Relaxed structures: Fm-3m Ag(100) on I4/mcm RbN3(112)

6 cells of Ag(100) on 1 of RbN3(112), with [011] along [11-1]; the film is strained by +2.1% and −0.4% in the plane and −1.2% along its normal. The learned potential PET-MAD placed the film on the substrate, for up to three pairs of terminations. DFT then relaxed up to 6 Å on each side of the interface, with the rest of the substrate held and the rest of the film rigid, and the same atoms of each slab alone.

The interface (36 Ag, 42 N and 14 Rb atoms), relaxed in r2SCAN+rVV10:
92
Lattice="5.7528 0 0 0 8.8459 0 0 0 44.8" pbc="T T F"
N 0.121 6.641 7.137
N 4.847 3.392 7.643
Rb 1.945 4.462 7.565
Rb 1.946 8.815 7.567
N 4.842 1.039 7.664
N 4.845 2.215 7.656
N 4.859 6.641 7.713
N 3.833 6.64 8.299
N 2.268 2.215 9.574
N 1.407 2.217 10.376
Rb 4.298 4.433 10.439
N 1.424 5.455 10.42
N 1.422 6.631 10.411
N 1.418 7.806 10.409
Rb 4.293 8.84 10.444
N 0.549 2.216 11.178
N 4.706 6.634 12.536
Rb 0.92 0 13.292
N 3.797 1.029 13.292
N 3.797 2.212 13.292
N 3.797 3.394 13.292
Rb 0.92 4.423 13.292
N 3.797 6.634 13.292
N 2.887 6.634 14.049
N 1.306 2.212 15.364
Rb 3.273 0 16.121
N 0.396 2.212 16.121
Rb 3.273 4.423 16.121
N 0.396 5.452 16.121
N 0.396 6.634 16.121
N 0.396 7.817 16.121
N 5.239 2.212 16.877
N 3.658 6.634 18.192
Rb 5.625 0 18.949
N 2.748 1.029 18.949
N 2.748 2.212 18.949
N 2.748 3.394 18.949
Rb 5.625 4.423 18.949
N 2.748 6.634 18.949
N 1.839 6.634 19.705
N 0.249 2.21 21.032
Rb 2.21 0.007 21.803
N 5.098 2.208 21.786
Rb 2.214 4.416 21.794
N 5.093 5.457 21.764
N 5.092 6.634 21.766
N 5.091 7.811 21.767
N 4.194 2.205 22.54
N 2.654 6.632 23.879
N 1.669 6.632 24.521
N 1.663 2.208 24.647
N 1.661 3.386 24.641
Rb 4.59 4.429 24.569
Rb 4.589 8.83 24.576
N 1.662 1.029 24.691
N 0.68 6.631 25.159
Ag 0.766 6.666 27.546
Ag 0.804 0.786 27.607
Ag 0.802 3.705 27.615
Ag 3.667 0.792 27.712
Ag 3.664 3.706 27.717
Ag 3.641 6.67 27.681
Ag 2.213 2.246 29.644
Ag 5.123 2.246 29.627
Ag 2.198 5.209 29.612
Ag 5.116 5.21 29.603
Ag 2.199 8.133 29.608
Ag 5.118 8.132 29.599
Ag 0.782 0.767 31.647
Ag 3.663 0.763 31.631
Ag 0.782 3.728 31.647
Ag 3.662 3.732 31.631
Ag 0.78 6.671 31.648
Ag 3.66 6.672 31.637
Ag 2.221 2.248 33.651
Ag 5.098 2.248 33.651
Ag 2.221 5.196 33.651
Ag 5.098 5.196 33.651
Ag 2.221 8.145 33.651
Ag 5.098 8.145 33.651
Ag 0.78 0.772 35.675
Ag 3.656 0.772 35.675
Ag 0.78 3.721 35.675
Ag 3.656 3.721 35.675
Ag 0.78 6.669 35.675
Ag 3.656 6.669 35.675
Ag 2.217 2.248 37.654
Ag 5.094 2.248 37.654
Ag 2.217 5.197 37.654
Ag 5.094 5.197 37.654
Ag 2.217 8.145 37.654
Ag 5.094 8.145 37.654

The slab of I4/mcm RbN3(112) alone (42 N and 14 Rb atoms), relaxed in r2SCAN+rVV10:
56
Lattice="5.7528 0 0 0 8.8459 0 0 0 32" pbc="T T F"
N 0.121 6.641 7.017
Rb 1.945 4.462 7.445
Rb 1.946 8.815 7.448
N 4.842 1.039 7.545
N 4.845 2.215 7.536
N 4.847 3.392 7.523
N 4.859 6.641 7.594
N 3.833 6.64 8.18
N 2.268 2.215 9.455
N 1.407 2.217 10.257
Rb 4.298 4.433 10.32
N 1.424 5.455 10.3
N 1.422 6.631 10.291
N 1.418 7.806 10.29
Rb 4.293 8.84 10.325
N 0.549 2.216 11.059
N 4.706 6.634 12.416
Rb 0.92 0 13.173
N 3.797 1.029 13.173
N 3.797 2.212 13.173
N 3.797 3.394 13.173
Rb 0.92 4.423 13.173
N 3.797 6.634 13.173
N 2.887 6.634 13.929
N 1.306 2.212 15.245
Rb 3.273 0 16.001
N 0.396 2.212 16.001
Rb 3.273 4.423 16.001
N 0.396 5.452 16.001
N 0.396 6.634 16.001
N 0.396 7.817 16.001
N 5.239 2.212 16.758
N 3.658 6.634 18.073
Rb 5.625 0 18.829
N 2.748 1.029 18.829
N 2.748 2.212 18.829
N 2.748 3.394 18.829
Rb 5.625 4.423 18.829
N 2.748 6.634 18.829
N 1.839 6.634 19.586
N 0.25 2.21 20.924
N 5.14 2.208 21.724
Rb 2.248 4.428 21.677
N 5.122 5.452 21.688
N 5.12 6.63 21.686
N 5.12 7.807 21.683
Rb 2.246 8.836 21.678
N 4.274 2.207 22.523
N 2.691 6.628 23.794
N 1.69 2.202 24.444
N 1.686 3.38 24.442
N 1.674 6.627 24.399
N 1.694 1.024 24.452
Rb 4.6 4.448 24.523
Rb 4.605 8.807 24.521
N 0.668 6.626 24.995

The strained slab of Fm-3m Ag(100) alone (36 Ag atoms), relaxed in r2SCAN+rVV10:
36
Lattice="5.7528 0 0 0 8.8459 0 0 0 23.04" pbc="T T F"
Ag 0.765 0.779 6.509
Ag 3.641 0.779 6.509
Ag 0.765 3.728 6.509
Ag 3.641 3.728 6.509
Ag 0.765 6.677 6.509
Ag 3.641 6.677 6.509
Ag 2.204 2.252 8.489
Ag 5.08 2.252 8.489
Ag 2.204 5.201 8.489
Ag 5.08 5.201 8.489
Ag 2.204 8.149 8.489
Ag 5.08 8.149 8.489
Ag 0.767 0.777 10.513
Ag 3.644 0.777 10.513
Ag 0.767 3.726 10.513
Ag 3.644 3.726 10.513
Ag 0.767 6.674 10.513
Ag 3.644 6.674 10.513
Ag 2.207 2.252 12.527
Ag 5.083 2.252 12.527
Ag 2.207 5.2 12.527
Ag 5.083 5.2 12.527
Ag 2.207 8.149 12.527
Ag 5.083 8.149 12.527
Ag 0.766 0.776 14.551
Ag 3.642 0.776 14.551
Ag 0.766 3.724 14.551
Ag 3.642 3.724 14.551
Ag 0.766 6.673 14.551
Ag 3.642 6.673 14.551
Ag 2.203 2.252 16.531
Ag 5.08 2.252 16.531
Ag 2.203 5.2 16.531
Ag 5.08 5.2 16.531
Ag 2.203 8.149 16.531
Ag 5.08 8.149 16.531
